Relaxed structures from a DFT study of SiMe3(NMe2) adsorbed on bare Mo(110)

They can include metastable forms and reference structures, such as a clean host or a free molecule. Learned potentials proposed many of the starting structures, and made any amorphous part.

A slab (C5H15Mo64NSi), relaxed in r2SCAN+rVV10 with the first 32 atoms held:
86
Lattice="10.8912 0 0 -3.6304 10.2683 0 0 0 28" pbc="T T F"
Mo 0.908 1.284 5
Mo 3.63 1.284 5
Mo 6.353 1.284 5
Mo 9.076 1.284 5
Mo 0 3.851 5
Mo 2.723 3.851 5
Mo 5.446 3.851 5
Mo 8.168 3.851 5
Mo -0.908 6.418 5
Mo 1.815 6.418 5
Mo 4.538 6.418 5
Mo 7.261 6.418 5
Mo -1.815 8.985 5
Mo 0.908 8.985 5
Mo 3.63 8.985 5
Mo 6.353 8.985 5
Mo 0 0 7.223
Mo 2.723 0 7.223
Mo 5.446 0 7.223
Mo 8.168 0 7.223
Mo -0.908 2.567 7.223
Mo 1.815 2.567 7.223
Mo 4.538 2.567 7.223
Mo 7.261 2.567 7.223
Mo -1.815 5.134 7.223
Mo 0.908 5.134 7.223
Mo 3.63 5.134 7.223
Mo 6.353 5.134 7.223
Mo -2.723 7.701 7.223
Mo 0 7.701 7.223
Mo 2.723 7.701 7.223
Mo 5.446 7.701 7.223
Mo -0.003 3.852 9.45
Mo -0.907 6.417 9.45
Mo 0.908 8.984 9.45
Mo 3.628 8.987 9.45
Mo 0.908 1.284 9.457
Mo 3.634 1.286 9.452
Mo 6.352 1.285 9.45
Mo 9.078 1.282 9.455
Mo 2.726 3.851 9.456
Mo 5.427 3.864 9.47
Mo 8.166 3.851 9.45
Mo 1.833 6.405 9.466
Mo 4.539 6.414 9.456
Mo 7.26 6.413 9.451
Mo -1.816 8.985 9.457
Mo 6.353 8.984 9.457
Mo 8.173 0.011 11.593
Mo 10.887 0.003 11.596
Mo 1.799 2.537 11.558
Mo 4.523 2.562 11.604
Mo 7.273 2.557 11.566
Mo 9.975 2.56 11.593
Mo -1.813 5.134 11.573
Mo 0.886 5.13 11.577
Mo 6.352 5.149 11.606
Mo -2.709 7.702 11.592
Mo -0.017 7.713 11.582
Mo 2.72 7.722 11.577
Mo 5.469 7.727 11.556
Mo -0.904 10.255 11.593
Mo 1.815 10.267 11.574
Mo 3.637 5.128 11.719
H 6.725 4.712 13.937
H 1.174 5.442 13.875
H 2.523 7.348 13.864
H 5.045 2.346 13.967
N 3.287 5.381 14.11
H 1.841 3.819 14.247
H 4.274 7.267 14.252
C 1.937 4.884 14.455
C 3.301 6.82 14.452
H 6.294 6.262 14.7
H 3.453 2.257 14.752
C 4.458 2.671 14.843
C 6.235 5.179 14.81
Si 4.528 4.509 15.12
H 1.692 5.077 15.508
H 3.027 6.989 15.502
H 4.939 2.177 15.695
H 6.874 4.902 15.657
C 4.113 4.829 16.922
H 3.133 4.449 17.216
H 4.167 5.884 17.196
H 4.855 4.303 17.53

A slab (C5H15Mo64NSi), relaxed in r2SCAN+rVV10 with the first 32 atoms held:
86
Lattice="10.8912 0 0 -3.6304 10.2683 0 0 0 28" pbc="T T F"
Mo 0.908 1.284 5
Mo 3.63 1.284 5
Mo 6.353 1.284 5
Mo 9.076 1.284 5
Mo 0 3.851 5
Mo 2.723 3.851 5
Mo 5.446 3.851 5
Mo 8.168 3.851 5
Mo -0.908 6.418 5
Mo 1.815 6.418 5
Mo 4.538 6.418 5
Mo 7.261 6.418 5
Mo -1.815 8.985 5
Mo 0.908 8.985 5
Mo 3.63 8.985 5
Mo 6.353 8.985 5
Mo 0 0 7.223
Mo 2.723 0 7.223
Mo 5.446 0 7.223
Mo 8.168 0 7.223
Mo -0.908 2.567 7.223
Mo 1.815 2.567 7.223
Mo 4.538 2.567 7.223
Mo 7.261 2.567 7.223
Mo -1.815 5.134 7.223
Mo 0.908 5.134 7.223
Mo 3.63 5.134 7.223
Mo 6.353 5.134 7.223
Mo -2.723 7.701 7.223
Mo 0 7.701 7.223
Mo 2.723 7.701 7.223
Mo 5.446 7.701 7.223
Mo 6.352 1.284 9.448
Mo 8.17 3.849 9.444
Mo -0.904 6.416 9.447
Mo 0.907 8.986 9.444
Mo 0.907 1.282 9.459
Mo 3.633 1.284 9.452
Mo 9.075 1.283 9.457
Mo -0.002 3.854 9.454
Mo 2.727 3.856 9.455
Mo 5.428 3.864 9.464
Mo 1.832 6.405 9.469
Mo 4.538 6.422 9.456
Mo 7.258 6.418 9.452
Mo -1.814 8.985 9.454
Mo 3.633 8.981 9.458
Mo 6.353 8.983 9.457
Mo 0.002 0.005 11.589
Mo 5.442 0.01 11.576
Mo 8.168 0.015 11.582
Mo 1.806 2.54 11.56
Mo 4.536 2.561 11.583
Mo 7.269 2.565 11.586
Mo 9.972 2.565 11.59
Mo 0.887 5.132 11.58
Mo 6.367 5.123 11.554
Mo 9.073 5.132 11.587
Mo -2.703 7.7 11.575
Mo -0.01 7.709 11.578
Mo 2.715 7.712 11.575
Mo 5.457 7.708 11.617
Mo -0.902 10.26 11.594
Mo 3.634 5.14 11.733
H 5.354 8.088 13.855
H 2.08 7.9 13.991
H 4.093 2.991 14.056
H 1.837 3.657 14.122
H 1.367 5.379 14.097
N 3.466 5.015 14.174
H 6.228 6.546 14.176
H 5.385 4.14 14.473
C 2.071 4.65 14.52
C 4.333 3.901 14.63
C 5.509 7.264 14.582
C 2.488 7.736 15
Si 3.889 6.517 15.111
H 5.993 7.757 15.433
H 2.838 8.711 15.351
H 1.912 4.619 15.608
H 1.643 7.433 15.624
H 4.159 3.669 15.688
C 4.082 6.04 16.915
H 4.994 5.469 17.1
H 3.24 5.473 17.315
H 4.155 6.963 17.497

A slab (C5H15Mo64NSi), relaxed in r2SCAN+rVV10 with the first 32 atoms held:
86
Lattice="10.8912 0 0 -3.6304 10.2683 0 0 0 28" pbc="T T F"
Mo 0.908 1.284 5
Mo 3.63 1.284 5
Mo 6.353 1.284 5
Mo 9.076 1.284 5
Mo 0 3.851 5
Mo 2.723 3.851 5
Mo 5.446 3.851 5
Mo 8.168 3.851 5
Mo -0.908 6.418 5
Mo 1.815 6.418 5
Mo 4.538 6.418 5
Mo 7.261 6.418 5
Mo -1.815 8.985 5
Mo 0.908 8.985 5
Mo 3.63 8.985 5
Mo 6.353 8.985 5
Mo 0 0 7.223
Mo 2.723 0 7.223
Mo 5.446 0 7.223
Mo 8.168 0 7.223
Mo -0.908 2.567 7.223
Mo 1.815 2.567 7.223
Mo 4.538 2.567 7.223
Mo 7.261 2.567 7.223
Mo -1.815 5.134 7.223
Mo 0.908 5.134 7.223
Mo 3.63 5.134 7.223
Mo 6.353 5.134 7.223
Mo -2.723 7.701 7.223
Mo 0 7.701 7.223
Mo 2.723 7.701 7.223
Mo 5.446 7.701 7.223
Mo 3.634 1.282 9.448
Mo 6.354 1.284 9.446
Mo 8.165 3.852 9.447
Mo -0.903 6.416 9.449
Mo 7.262 6.415 9.448
Mo 0.91 8.983 9.45
Mo 0.91 1.283 9.456
Mo 9.078 1.286 9.459
Mo 0 3.853 9.456
Mo 2.717 3.853 9.456
Mo 5.427 3.862 9.464
Mo 1.832 6.403 9.475
Mo 4.535 6.412 9.457
Mo -1.816 8.984 9.453
Mo 3.624 8.986 9.453
Mo 6.353 8.985 9.457
Mo 5.475 7.727 11.547
Mo 0.003 0.002 11.593
Mo 5.447 0.006 11.587
Mo 8.167 0.015 11.589
Mo 1.811 2.542 11.568
Mo 4.537 2.557 11.567
Mo 7.262 2.56 11.584
Mo 9.97 2.556 11.582
Mo 0.893 5.118 11.614
Mo 6.366 5.135 11.588
Mo 9.059 5.136 11.568
Mo -2.709 7.702 11.595
Mo -0.011 7.715 11.575
Mo 2.714 7.729 11.584
Mo -0.902 10.257 11.587
Mo 3.645 5.137 11.722
H 0.579 4.332 13.755
H 4.439 7.464 13.947
H 5.914 5.664 13.996
H 3.061 2.305 14.118
H 2.673 7.251 14.082
N 3.811 5.448 14.166
H 5.366 4.017 14.411
H 0.768 6.018 14.361
C 3.647 6.892 14.445
C 0.895 4.961 14.614
C 5.184 5.077 14.582
C 2.969 2.712 15.134
Si 2.612 4.533 15.182
H 0.16 4.728 15.391
H 3.712 7.117 15.518
H 2.146 2.177 15.617
H 5.367 5.32 15.638
H 3.887 2.461 15.671
C 2.773 5.094 16.964
H 2.397 6.105 17.131
H 3.794 5.042 17.348
H 2.168 4.42 17.578

A slab (C5H15Mo64NSi), relaxed in r2SCAN+rVV10 with the first 32 atoms held:
86
Lattice="10.8912 0 0 -3.6304 10.2683 0 0 0 28" pbc="T T F"
Mo 0.908 1.284 5
Mo 3.63 1.284 5
Mo 6.353 1.284 5
Mo 9.076 1.284 5
Mo 0 3.851 5
Mo 2.723 3.851 5
Mo 5.446 3.851 5
Mo 8.168 3.851 5
Mo -0.908 6.418 5
Mo 1.815 6.418 5
Mo 4.538 6.418 5
Mo 7.261 6.418 5
Mo -1.815 8.985 5
Mo 0.908 8.985 5
Mo 3.63 8.985 5
Mo 6.353 8.985 5
Mo 0 0 7.223
Mo 2.723 0 7.223
Mo 5.446 0 7.223
Mo 8.168 0 7.223
Mo -0.908 2.567 7.223
Mo 1.815 2.567 7.223
Mo 4.538 2.567 7.223
Mo 7.261 2.567 7.223
Mo -1.815 5.134 7.223
Mo 0.908 5.134 7.223
Mo 3.63 5.134 7.223
Mo 6.353 5.134 7.223
Mo -2.723 7.701 7.223
Mo 0 7.701 7.223
Mo 2.723 7.701 7.223
Mo 5.446 7.701 7.223
Mo 3.625 1.285 9.443
Mo 9.074 1.278 9.448
Mo -0.004 3.855 9.445
Mo 5.449 3.85 9.445
Mo 1.826 6.427 9.443
Mo 4.541 6.422 9.446
Mo 7.273 6.412 9.449
Mo -1.819 8.985 9.44
Mo 3.648 8.993 9.441
Mo 6.357 8.981 9.444
Mo 0.892 1.292 9.452
Mo 6.347 1.288 9.458
Mo 8.184 3.842 9.474
Mo 2.711 3.852 9.466
Mo -0.889 6.407 9.482
Mo 0.909 8.98 9.463
Mo 4.524 10.228 11.542
Mo 2.735 0.006 11.58
Mo 5.427 0.014 11.575
Mo 1.829 2.583 11.585
Mo 4.535 2.558 11.601
Mo 7.23 2.569 11.588
Mo 3.691 5.078 11.584
Mo 6.336 5.14 11.571
Mo -0.02 7.747 11.615
Mo 2.725 7.665 11.597
Mo 5.428 7.678 11.589
Mo 8.158 7.726 11.569
Mo -3.613 10.237 11.578
Mo 9.984 2.513 11.672
Mo 0.932 5.144 11.721
Mo -1.823 5.157 11.666
C 1.303 7.001 13.32
H 8.286 5.649 13.688
H 1.364 5.95 13.695
H 2.268 7.457 13.678
Si -0.41 4.124 13.818
N 9.807 2.415 13.931
H 7.747 2.943 13.938
H 0.523 7.493 13.93
H 10.362 0.404 14.248
H 8.102 1.212 14.221
H 0.815 1.56 14.325
C 8.44 2.236 14.422
C -1.83 5.269 14.399
C -0.233 1.41 14.584
H -1.371 6.166 14.819
H 1.691 3.66 15.151
H 8.475 4.776 15.18
C 0.753 4.191 15.318
H 8.373 2.412 15.506
H 0.993 5.223 15.578
H -0.347 1.451 15.676
H 0.244 3.746 16.179

A slab (C5H15Mo64NSi), relaxed in rev-vdW-DF2 with the first 32 atoms held:
86
Lattice="10.9054 0 0 -3.6351 10.2817 0 0 0 28.0364" pbc="T T F"
Mo 0.909 1.286 5.007
Mo 3.635 1.286 5.007
Mo 6.361 1.286 5.007
Mo 9.088 1.286 5.007
Mo 0 3.856 5.007
Mo 2.727 3.856 5.007
Mo 5.453 3.856 5.007
Mo 8.179 3.856 5.007
Mo -0.909 6.426 5.007
Mo 1.817 6.426 5.007
Mo 4.544 6.426 5.007
Mo 7.27 6.426 5.007
Mo -1.817 8.997 5.007
Mo 0.909 8.997 5.007
Mo 3.635 8.997 5.007
Mo 6.361 8.997 5.007
Mo 0 0 7.232
Mo 2.727 0 7.232
Mo 5.453 0 7.232
Mo 8.179 0 7.232
Mo -0.909 2.57 7.232
Mo 1.817 2.57 7.232
Mo 4.544 2.57 7.232
Mo 7.27 2.57 7.232
Mo -1.817 5.141 7.232
Mo 0.909 5.141 7.232
Mo 3.635 5.141 7.232
Mo 6.361 5.141 7.232
Mo -2.727 7.711 7.232
Mo 0 7.711 7.232
Mo 2.727 7.711 7.232
Mo 5.453 7.711 7.232
Mo 0.909 1.286 9.466
Mo 3.639 1.286 9.462
Mo 6.361 1.287 9.46
Mo 9.091 1.283 9.466
Mo -0.004 3.856 9.461
Mo 2.73 3.857 9.468
Mo 5.433 3.869 9.48
Mo 8.178 3.856 9.46
Mo -0.908 6.426 9.46
Mo 1.837 6.412 9.478
Mo 4.544 6.422 9.467
Mo 7.27 6.422 9.462
Mo -1.819 8.998 9.466
Mo 0.909 8.995 9.459
Mo 3.634 8.999 9.461
Mo 6.361 8.995 9.466
Mo 5.453 0 11.587
Mo 8.183 0.009 11.607
Mo 10.902 0.002 11.608
Mo 1.803 2.542 11.574
Mo 4.53 2.569 11.614
Mo 7.282 2.564 11.581
Mo 9.989 2.564 11.607
Mo 0.89 5.135 11.586
Mo 9.086 5.141 11.589
Mo 6.358 5.156 11.61
Mo -2.715 7.71 11.607
Mo -0.017 7.723 11.594
Mo 2.726 7.731 11.585
Mo 5.475 7.733 11.576
Mo -0.905 10.27 11.606
Mo 3.649 5.132 11.749
H 1.171 5.451 13.886
H 2.533 7.365 13.901
H 5.067 2.357 13.985
H 6.74 4.817 14.038
N 3.29 5.383 14.153
H 1.832 3.819 14.285
H 4.295 7.27 14.282
C 1.929 4.893 14.487
C 3.313 6.828 14.493
H 3.462 2.235 14.773
C 4.473 2.655 14.876
H 6.288 6.29 14.946
C 6.239 5.192 14.955
Si 4.521 4.496 15.191
H 1.668 5.098 15.543
H 3.047 7.004 15.554
H 4.959 2.143 15.725
H 6.867 4.838 15.792
C 4.04 4.772 16.994
H 3.061 4.341 17.25
H 4.037 5.831 17.289
H 4.79 4.264 17.621

A slab (C5H15Mo64NSi), relaxed in vdW-DF2 with the first 32 atoms held:
86
Lattice="11.1831 0 0 -3.7277 10.5435 0 0 0 28.7504" pbc="T T F"
Mo 0.932 1.318 5.134
Mo 3.727 1.318 5.134
Mo 6.523 1.318 5.134
Mo 9.319 1.318 5.134
Mo 0 3.954 5.134
Mo 2.796 3.954 5.134
Mo 5.592 3.954 5.134
Mo 8.387 3.954 5.134
Mo -0.932 6.59 5.134
Mo 1.864 6.59 5.134
Mo 4.66 6.59 5.134
Mo 7.456 6.59 5.134
Mo -1.864 9.226 5.134
Mo 0.932 9.226 5.134
Mo 3.727 9.226 5.134
Mo 6.523 9.226 5.134
Mo 0 0 7.417
Mo 2.796 0 7.417
Mo 5.592 0 7.417
Mo 8.387 0 7.417
Mo -0.932 2.636 7.417
Mo 1.864 2.636 7.417
Mo 4.66 2.636 7.417
Mo 7.456 2.636 7.417
Mo -1.864 5.272 7.417
Mo 0.932 5.272 7.417
Mo 3.727 5.272 7.417
Mo 6.523 5.272 7.417
Mo -2.796 7.907 7.417
Mo 0 7.907 7.417
Mo 2.796 7.907 7.417
Mo 5.592 7.907 7.417
Mo 0.933 1.321 9.711
Mo 3.729 1.317 9.707
Mo 6.525 1.318 9.705
Mo 9.321 1.316 9.71
Mo -0.002 3.955 9.708
Mo 2.8 3.958 9.717
Mo 5.576 3.964 9.721
Mo 8.387 3.952 9.705
Mo -0.934 6.591 9.705
Mo 1.879 6.578 9.72
Mo 4.657 6.583 9.717
Mo 7.456 6.588 9.707
Mo -1.866 9.227 9.71
Mo 0.93 9.226 9.704
Mo 3.726 9.227 9.708
Mo 6.521 9.222 9.711
Mo 5.591 0.001 11.891
Mo 8.389 0.006 11.901
Mo 11.181 0.001 11.904
Mo 1.851 2.616 11.883
Mo 4.651 2.628 11.888
Mo 7.464 2.629 11.887
Mo 10.245 2.632 11.901
Mo 0.917 5.265 11.878
Mo 6.527 5.281 11.889
Mo 9.317 5.271 11.891
Mo -2.789 7.907 11.901
Mo -0.011 7.915 11.892
Mo 2.797 7.923 11.877
Mo 5.606 7.924 11.884
Mo -0.93 10.535 11.9
Mo 3.736 5.264 12.024
H 4.75 2.449 14.623
H 6.699 5.001 14.629
H 1.331 5.555 14.56
H 2.778 7.474 14.575
H 1.928 3.95 15.013
N 3.426 5.477 14.958
H 4.484 7.335 15.026
C 2.025 5.016 15.217
C 3.486 6.949 15.227
C 4.491 2.714 15.653
C 6.372 5.192 15.657
H 3.494 2.315 15.857
H 6.486 6.261 15.851
Si 4.626 4.564 15.986
H 5.197 2.184 16.302
H 7.07 4.661 16.313
H 1.71 5.216 16.251
H 3.208 7.189 16.264
C 4.227 4.861 17.819
H 3.226 4.515 18.09
H 4.305 5.915 18.099
H 4.941 4.307 18.437

A slab (C5H15Mo64NSi), relaxed in rev-vdW-DF2 with the first 32 atoms held:
86
Lattice="10.9054 0 0 -3.6351 10.2817 0 0 0 28.0364" pbc="T T F"
Mo 0.909 1.286 5.007
Mo 3.635 1.286 5.007
Mo 6.361 1.286 5.007
Mo 9.088 1.286 5.007
Mo 0 3.856 5.007
Mo 2.727 3.856 5.007
Mo 5.453 3.856 5.007
Mo 8.179 3.856 5.007
Mo -0.909 6.426 5.007
Mo 1.817 6.426 5.007
Mo 4.544 6.426 5.007
Mo 7.27 6.426 5.007
Mo -1.817 8.997 5.007
Mo 0.909 8.997 5.007
Mo 3.635 8.997 5.007
Mo 6.361 8.997 5.007
Mo 0 0 7.232
Mo 2.727 0 7.232
Mo 5.453 0 7.232
Mo 8.179 0 7.232
Mo -0.909 2.57 7.232
Mo 1.817 2.57 7.232
Mo 4.544 2.57 7.232
Mo 7.27 2.57 7.232
Mo -1.817 5.141 7.232
Mo 0.909 5.141 7.232
Mo 3.635 5.141 7.232
Mo 6.361 5.141 7.232
Mo -2.727 7.711 7.232
Mo 0 7.711 7.232
Mo 2.727 7.711 7.232
Mo 5.453 7.711 7.232
Mo 1.827 6.434 9.449
Mo -1.82 8.998 9.45
Mo 0.892 1.294 9.464
Mo 3.629 1.287 9.455
Mo 6.356 1.289 9.468
Mo 9.086 1.281 9.459
Mo 8.197 3.847 9.486
Mo -0.003 3.86 9.458
Mo 2.714 3.857 9.476
Mo 5.455 3.854 9.455
Mo -0.89 6.415 9.496
Mo 4.546 6.431 9.457
Mo 7.283 6.419 9.461
Mo 0.91 8.99 9.473
Mo 3.653 9.005 9.45
Mo 6.364 8.992 9.457
Mo 2.738 0.005 11.595
Mo 5.439 0.015 11.587
Mo 1.832 2.585 11.597
Mo 4.543 2.562 11.617
Mo 7.24 2.57 11.594
Mo 3.692 5.085 11.595
Mo 6.344 5.144 11.586
Mo 2.73 7.673 11.609
Mo 5.435 7.689 11.604
Mo 8.169 7.734 11.585
Mo -0.029 7.76 11.626
Mo -3.62 10.249 11.586
Mo 4.529 10.244 11.562
Mo 9.995 2.517 11.696
Mo -1.825 5.158 11.674
Mo 0.936 5.154 11.737
C 1.301 7.026 13.331
H 8.298 5.625 13.744
H 1.365 5.976 13.726
H 2.269 7.497 13.69
Si -0.387 4.139 13.855
H 0.509 7.532 13.933
N 9.851 2.412 13.962
H 7.78 2.93 14.007
H 10.422 0.393 14.272
H 8.151 1.194 14.292
H 0.868 1.562 14.316
C 8.49 2.228 14.487
C -1.814 5.275 14.46
C -0.181 1.41 14.602
H -1.359 6.195 14.858
H 1.742 3.665 15.169
H 8.525 4.781 15.266
C 0.8 4.201 15.351
H 8.45 2.407 15.58
H 1.046 5.241 15.611
H -0.271 1.453 15.704
H 0.297 3.752 16.225

A slab (C5H15Mo64NSi), relaxed in vdW-DF2 with the first 32 atoms held:
86
Lattice="11.1831 0 0 -3.7277 10.5435 0 0 0 28.7504" pbc="T T F"
Mo 0.932 1.318 5.134
Mo 3.727 1.318 5.134
Mo 6.523 1.318 5.134
Mo 9.319 1.318 5.134
Mo 0 3.954 5.134
Mo 2.796 3.954 5.134
Mo 5.592 3.954 5.134
Mo 8.387 3.954 5.134
Mo -0.932 6.59 5.134
Mo 1.864 6.59 5.134
Mo 4.66 6.59 5.134
Mo 7.456 6.59 5.134
Mo -1.864 9.226 5.134
Mo 0.932 9.226 5.134
Mo 3.727 9.226 5.134
Mo 6.523 9.226 5.134
Mo 0 0 7.417
Mo 2.796 0 7.417
Mo 5.592 0 7.417
Mo 8.387 0 7.417
Mo -0.932 2.636 7.417
Mo 1.864 2.636 7.417
Mo 4.66 2.636 7.417
Mo 7.456 2.636 7.417
Mo -1.864 5.272 7.417
Mo 0.932 5.272 7.417
Mo 3.727 5.272 7.417
Mo 6.523 5.272 7.417
Mo -2.796 7.907 7.417
Mo 0 7.907 7.417
Mo 2.796 7.907 7.417
Mo 5.592 7.907 7.417
Mo 0.904 1.337 9.712
Mo 3.736 1.316 9.701
Mo 6.516 1.327 9.701
Mo 9.32 1.318 9.711
Mo 8.399 3.932 9.712
Mo -0.014 3.965 9.721
Mo 2.798 3.954 9.703
Mo 5.593 3.955 9.701
Mo -0.942 6.607 9.688
Mo 1.862 6.592 9.723
Mo 4.659 6.589 9.702
Mo 7.466 6.582 9.709
Mo -1.864 9.22 9.697
Mo 0.938 9.226 9.716
Mo 3.721 9.229 9.724
Mo 6.526 9.22 9.706
Mo 2.738 0.036 11.874
Mo 1.88 2.63 11.869
Mo 4.657 2.612 11.898
Mo 7.434 2.626 11.869
Mo 0.952 5.26 11.893
Mo 3.727 5.275 11.89
Mo 6.519 5.273 11.886
Mo -2.763 7.901 11.9
Mo 2.823 7.888 11.943
Mo 5.58 7.907 11.893
Mo -0.016 7.965 11.912
Mo 1.833 10.538 11.939
Mo 4.669 10.527 11.877
Mo 7.451 10.525 11.877
Mo -1.85 5.264 11.954
Mo 10.23 2.638 12.099
C 1.63 8.738 13.789
H 0.644 8.366 14.132
H 1.675 9.79 14.145
Si -1.042 4.568 14.382
H 2.38 8.195 14.386
N -0.893 2.684 14.483
H 8.18 2.379 14.72
H 1.236 2.605 14.712
H 1.472 5.131 14.714
H 9.171 0.931 14.953
H 0.404 1.065 14.971
C 9.118 2.008 15.133
C 0.343 2.145 15.135
H 7.771 4.709 15.344
C 0.529 5.256 15.255
H 0.38 6.328 15.415
C 8.76 5.075 15.621
H 8.712 6.168 15.641
H 9.121 2.188 16.215
H 0.326 2.336 16.216
H 0.651 4.788 16.239
H 8.997 4.728 16.634
